Relaxed structures from a DFT study of dicobalt hexacarbonyl tert-butylacetylene adsorbed on Mo(110), with half a layer of O in threefold hollows (2×1)

They can include metastable forms and reference structures, such as a clean host or a free molecule. Learned potentials proposed many of the starting structures, and made any amorphous part.

A slab (C12Co2H10Mo104O19), relaxed in rev-vdW-DF2 with the first 52 atoms held:
147
Lattice="13.7223 0 0 -5.4167 13.278 0 0 0 32.0416" pbc="T T F"
Mo 2.167 0.511 5.007
Mo 9.028 0.511 5.007
Mo -0.361 1.532 5.007
Mo 6.5 1.532 5.007
Mo 3.972 2.553 5.007
Mo 10.833 2.553 5.007
Mo 1.445 3.575 5.007
Mo 8.306 3.575 5.007
Mo -1.083 4.596 5.007
Mo 5.778 4.596 5.007
Mo 3.25 5.617 5.007
Mo 10.111 5.617 5.007
Mo 0.722 6.639 5.007
Mo 7.584 6.639 5.007
Mo -1.805 7.66 5.007
Mo 5.056 7.66 5.007
Mo 2.528 8.682 5.007
Mo 9.389 8.682 5.007
Mo 0 9.704 5.007
Mo 6.861 9.704 5.007
Mo -2.528 10.725 5.007
Mo 4.334 10.725 5.007
Mo 1.805 11.746 5.007
Mo 8.666 11.746 5.007
Mo -0.722 12.768 5.007
Mo 6.139 12.768 5.007
Mo 0 0 7.232
Mo 6.861 0 7.232
Mo 4.334 1.021 7.232
Mo 11.195 1.021 7.232
Mo 1.805 2.043 7.232
Mo 8.666 2.043 7.232
Mo -0.722 3.064 7.232
Mo 6.139 3.064 7.232
Mo 3.611 4.085 7.232
Mo 10.473 4.085 7.232
Mo 1.083 5.107 7.232
Mo 7.944 5.107 7.232
Mo -1.445 6.128 7.232
Mo 5.417 6.128 7.232
Mo 2.889 7.149 7.232
Mo 9.75 7.149 7.232
Mo 0.361 8.172 7.232
Mo 7.222 8.172 7.232
Mo -2.167 9.193 7.232
Mo 4.694 9.193 7.232
Mo 2.167 10.214 7.232
Mo 9.028 10.214 7.232
Mo -0.362 11.236 7.232
Mo 6.5 11.236 7.232
Mo -2.889 12.257 7.232
Mo 3.972 12.257 7.232
Mo 2.19 0.522 9.428
Mo -0.336 1.545 9.431
Mo 10.864 2.558 9.431
Mo 8.336 3.572 9.434
Mo 5.807 4.591 9.427
Mo 3.266 5.621 9.428
Mo 0.743 6.647 9.437
Mo 1.832 11.743 9.441
Mo -0.693 12.772 9.435
Mo 9.043 0.509 9.491
Mo 6.517 1.527 9.493
Mo 3.986 2.555 9.488
Mo 1.455 3.579 9.491
Mo -1.073 4.602 9.493
Mo 10.122 5.616 9.5
Mo 7.604 6.638 9.5
Mo -1.798 7.659 9.453
Mo 5.082 7.66 9.507
Mo 2.555 8.682 9.498
Mo 9.405 8.693 9.474
Mo 0.007 9.704 9.495
Mo 6.883 9.705 9.495
Mo -2.525 10.725 9.483
Mo 4.374 10.726 9.459
Mo 8.672 11.758 9.489
Mo 6.155 12.777 9.482
Mo 0.15 0.02 11.624
Mo 11.345 1.043 11.625
Mo 8.812 2.059 11.639
Mo 6.278 3.075 11.634
Mo 3.752 4.104 11.632
Mo 1.222 5.134 11.641
Mo -1.3 6.157 11.646
Mo 2.33 10.226 11.647
Mo -0.213 11.265 11.646
Mo -2.741 12.3 11.613
Mo 6.83 0 11.707
Mo 4.31 1.033 11.696
Mo 1.784 2.06 11.695
Mo -0.744 3.074 11.701
Mo 10.449 4.092 11.693
Mo 7.929 5.086 11.672
Mo 5.381 6.12 11.667
Mo 2.868 7.15 11.691
Mo 0.347 8.172 11.703
Mo 7.397 8.172 11.72
Mo -2.17 9.201 11.691
Mo 4.787 9.241 11.741
Mo 3.949 12.288 11.692
Mo 9.849 7.231 11.755
Mo 9.014 10.209 11.788
Mo 6.498 11.241 11.754
O 8.477 0.455 12.834
O 5.962 1.47 12.832
O 3.435 2.492 12.829
O 0.907 3.519 12.831
O -1.624 4.539 12.827
O 9.56 5.496 12.838
O 6.987 6.464 12.824
O 4.501 7.537 12.844
O 1.988 8.61 12.843
O -0.52 9.643 12.826
O -2.979 10.705 12.8
O 5.566 12.753 12.84
O 8.128 11.777 12.868
O 5.751 9.967 13.478
Co 8.462 8.766 14.314
C 6.627 9.502 14.364
C 9.935 7.767 14.607
C 9.251 10.272 14.746
H 4.235 11.188 14.937
O -2.869 7.242 15.074
H 6.414 12.497 15.102
O 7.977 5.293 15.299
C 7.499 6.339 15.333
O -3.98 11.177 15.268
O 3.784 6.941 15.522
C 4.872 7.303 15.473
C 6.625 9.898 15.746
Co 6.579 7.81 15.786
C 4.311 10.899 15.993
C 7.836 9.236 16.148
H 3.853 9.906 16.116
C 6.402 12.292 16.182
C 5.769 10.912 16.481
H 3.724 11.618 16.584
H 7.433 12.347 16.562
H 5.81 13.079 16.674
H 8.405 9.402 17.066
C 6.574 7.429 17.513
C 5.799 10.656 17.993
H 5.284 9.719 18.253
H 6.826 10.611 18.385
H 5.282 11.476 18.513
O 6.599 7.144 18.627

A slab (C12Co2H10Mo104O19), relaxed in vdW-DF2 with the first 52 atoms held:
147
Lattice="14.0718 0 0 -5.5546 13.6161 0 0 0 32.8576" pbc="T T F"
Mo 2.222 0.524 5.134
Mo 9.258 0.524 5.134
Mo -0.371 1.571 5.134
Mo 6.666 1.571 5.134
Mo 4.073 2.618 5.134
Mo 11.109 2.618 5.134
Mo 1.482 3.666 5.134
Mo 8.517 3.666 5.134
Mo -1.111 4.713 5.134
Mo 5.925 4.713 5.134
Mo 3.333 5.76 5.134
Mo 10.369 5.76 5.134
Mo 0.74 6.808 5.134
Mo 7.777 6.808 5.134
Mo -1.851 7.855 5.134
Mo 5.184 7.855 5.134
Mo 2.593 8.903 5.134
Mo 9.628 8.903 5.134
Mo 0 9.951 5.134
Mo 7.036 9.951 5.134
Mo -2.593 10.998 5.134
Mo 4.444 10.998 5.134
Mo 1.851 12.045 5.134
Mo 8.887 12.045 5.134
Mo -0.74 13.093 5.134
Mo 6.295 13.093 5.134
Mo 0 0 7.417
Mo 7.036 0 7.417
Mo 4.444 1.047 7.417
Mo 11.48 1.047 7.417
Mo 1.851 2.095 7.417
Mo 8.887 2.095 7.417
Mo -0.74 3.142 7.417
Mo 6.295 3.142 7.417
Mo 3.703 4.189 7.417
Mo 10.739 4.189 7.417
Mo 1.111 5.237 7.417
Mo 8.147 5.237 7.417
Mo -1.482 6.284 7.417
Mo 5.555 6.284 7.417
Mo 2.962 7.331 7.417
Mo 9.998 7.331 7.417
Mo 0.371 8.38 7.417
Mo 7.406 8.38 7.417
Mo -2.222 9.427 7.417
Mo 4.814 9.427 7.417
Mo 2.222 10.474 7.417
Mo 9.258 10.474 7.417
Mo -0.371 11.522 7.417
Mo 6.666 11.522 7.417
Mo -2.962 12.569 7.417
Mo 4.073 12.569 7.417
Mo 2.247 0.53 9.677
Mo 9.268 0.519 9.736
Mo -0.344 1.583 9.673
Mo 6.677 1.562 9.739
Mo 4.083 2.615 9.735
Mo 11.137 2.628 9.675
Mo 1.491 3.666 9.736
Mo 8.546 3.663 9.681
Mo -1.103 4.717 9.738
Mo 5.956 4.705 9.669
Mo 3.352 5.761 9.673
Mo 10.378 5.761 9.743
Mo 0.764 6.815 9.678
Mo 7.788 6.798 9.729
Mo -1.834 7.858 9.688
Mo 2.623 8.9 9.745
Mo 9.648 8.916 9.695
Mo 0.005 9.948 9.741
Mo 7.048 9.948 9.731
Mo -2.588 10.997 9.732
Mo 4.481 10.996 9.699
Mo 1.876 12.042 9.683
Mo 8.889 12.053 9.733
Mo -0.714 13.097 9.68
Mo 6.306 13.099 9.726
Mo 5.206 7.851 9.752
Mo 0.155 0.037 11.923
Mo 11.637 1.095 11.923
Mo 9.041 2.133 11.944
Mo 6.441 3.17 11.938
Mo 3.861 4.218 11.931
Mo 1.259 5.281 11.941
Mo -1.315 6.322 11.948
Mo 2.401 10.501 11.939
Mo -0.227 11.564 11.95
Mo -2.81 12.604 11.932
Mo 4.391 1.044 12.006
Mo 1.804 2.101 12.005
Mo -0.787 3.149 12.007
Mo 10.69 4.19 12.01
Mo 8.105 5.213 11.988
Mo 5.501 6.277 11.976
Mo 2.917 7.326 11.996
Mo 10.125 7.387 11.977
Mo 0.33 8.379 12.01
Mo 7.609 8.387 11.986
Mo -2.26 9.423 12.002
Mo 6.626 11.517 12.046
Mo 4.023 12.604 11.992
Mo 1.421 13.609 12.015
Mo 4.907 9.507 12.063
Mo 9.21 10.447 12.06
O 8.682 0.481 13.134
O 6.101 1.518 13.131
O 3.511 2.563 13.128
O 0.925 3.62 13.129
O -1.672 4.665 13.132
O 9.806 5.695 13.134
O 7.175 6.677 13.122
O 4.609 7.732 13.144
O 2.026 8.84 13.14
O -0.549 9.904 13.129
O -3.119 10.949 13.125
O 8.322 12.062 13.136
O 5.706 13.1 13.124
O 5.748 10.285 13.934
C 6.509 9.843 14.918
Co 8.343 9.108 15.064
C 9.198 10.672 15.288
H 3.937 11.276 15.319
C 9.823 8.047 15.437
H 6.022 12.787 15.539
O -4.354 11.609 15.712
O 7.777 5.499 15.782
O 3.511 7.21 15.796
O 10.742 7.443 15.778
C 7.294 6.537 15.901
C 4.607 7.54 15.886
C 6.35 10.193 16.309
Co 6.335 8.022 16.386
C 3.961 11.107 16.396
H 3.525 10.126 16.6
C 5.991 12.621 16.617
C 7.518 9.552 16.84
H 3.33 11.862 16.872
C 5.404 11.212 16.957
H 7.003 12.73 17.017
H 5.361 13.395 17.064
H 7.993 9.757 17.791
C 6.192 7.62 18.158
C 5.366 11.034 18.495
H 4.926 10.075 18.776
H 6.363 11.1 18.938
H 4.755 11.823 18.938
O 6.129 7.346 19.273

A slab (Mo104O13), relaxed in vdW-DF2 with the first 52 atoms held:
117
Lattice="14.0718 0 0 -5.5546 13.6161 0 0 0 32.8576" pbc="T T F"
Mo 2.222 0.524 5.134
Mo 9.258 0.524 5.134
Mo -0.371 1.571 5.134
Mo 6.666 1.571 5.134
Mo 4.073 2.618 5.134
Mo 11.109 2.618 5.134
Mo 1.482 3.666 5.134
Mo 8.517 3.666 5.134
Mo -1.111 4.713 5.134
Mo 5.925 4.713 5.134
Mo 3.333 5.76 5.134
Mo 10.369 5.76 5.134
Mo 0.74 6.808 5.134
Mo 7.777 6.808 5.134
Mo -1.851 7.855 5.134
Mo 5.184 7.855 5.134
Mo 2.593 8.903 5.134
Mo 9.628 8.903 5.134
Mo 0 9.951 5.134
Mo 7.036 9.951 5.134
Mo -2.593 10.998 5.134
Mo 4.444 10.998 5.134
Mo 1.851 12.045 5.134
Mo 8.887 12.045 5.134
Mo -0.74 13.093 5.134
Mo 6.295 13.093 5.134
Mo 0 0 7.417
Mo 7.036 0 7.417
Mo 4.444 1.047 7.417
Mo 11.48 1.047 7.417
Mo 1.851 2.095 7.417
Mo 8.887 2.095 7.417
Mo -0.74 3.142 7.417
Mo 6.295 3.142 7.417
Mo 3.703 4.189 7.417
Mo 10.739 4.189 7.417
Mo 1.111 5.237 7.417
Mo 8.147 5.237 7.417
Mo -1.482 6.284 7.417
Mo 5.555 6.284 7.417
Mo 2.962 7.331 7.417
Mo 9.998 7.331 7.417
Mo 0.371 8.38 7.417
Mo 7.406 8.38 7.417
Mo -2.222 9.427 7.417
Mo 4.814 9.427 7.417
Mo 2.222 10.474 7.417
Mo 9.258 10.474 7.417
Mo -0.371 11.522 7.417
Mo 6.666 11.522 7.417
Mo -2.962 12.569 7.417
Mo 4.073 12.569 7.417
Mo 2.248 0.528 9.685
Mo 9.268 0.522 9.74
Mo -0.344 1.575 9.684
Mo 6.675 1.569 9.74
Mo 4.083 2.616 9.74
Mo 11.135 2.623 9.684
Mo 1.491 3.664 9.74
Mo 8.543 3.67 9.684
Mo -1.101 4.711 9.74
Mo 5.951 4.717 9.684
Mo 3.359 5.765 9.684
Mo 10.379 5.759 9.74
Mo 0.767 6.812 9.684
Mo 7.786 6.806 9.74
Mo -1.825 7.86 9.684
Mo 5.195 7.853 9.74
Mo 2.602 8.9 9.741
Mo 9.654 8.907 9.684
Mo 0.01 9.948 9.74
Mo 7.062 9.955 9.684
Mo -2.582 10.996 9.74
Mo 4.47 11.002 9.685
Mo 1.878 12.049 9.684
Mo 8.898 12.043 9.74
Mo -0.714 13.097 9.685
Mo 6.305 13.091 9.74
Mo 0.152 0.039 11.947
Mo 11.632 1.087 11.947
Mo 9.04 2.134 11.947
Mo 6.448 3.181 11.947
Mo 3.855 4.229 11.947
Mo 1.264 5.276 11.947
Mo -1.329 6.324 11.946
Mo 10.152 7.37 11.947
Mo 7.558 8.418 11.947
Mo 4.968 9.465 11.946
Mo 2.373 10.514 11.948
Mo -0.217 11.56 11.946
Mo -2.81 12.608 11.947
Mo 4.392 1.046 12.013
Mo 1.8 2.093 12.013
Mo -0.792 3.141 12.013
Mo 10.688 4.188 12.013
Mo 8.096 5.235 12.013
Mo 5.504 6.283 12.013
Mo 2.912 7.331 12.013
Mo 0.32 8.378 12.012
Mo -2.273 9.425 12.013
Mo 9.207 10.472 12.013
Mo 6.615 11.52 12.013
Mo 4.022 12.567 12.014
Mo 1.431 13.615 12.013
O 8.697 0.473 13.132
O 6.105 1.52 13.131
O 3.513 2.568 13.131
O 0.921 3.616 13.131
O -1.672 4.663 13.131
O 9.808 5.71 13.131
O 7.216 6.758 13.131
O 4.623 7.804 13.131
O 2.032 8.854 13.132
O -0.561 9.899 13.131
O -3.153 10.947 13.131
O 8.327 11.995 13.131
O 5.735 13.042 13.131
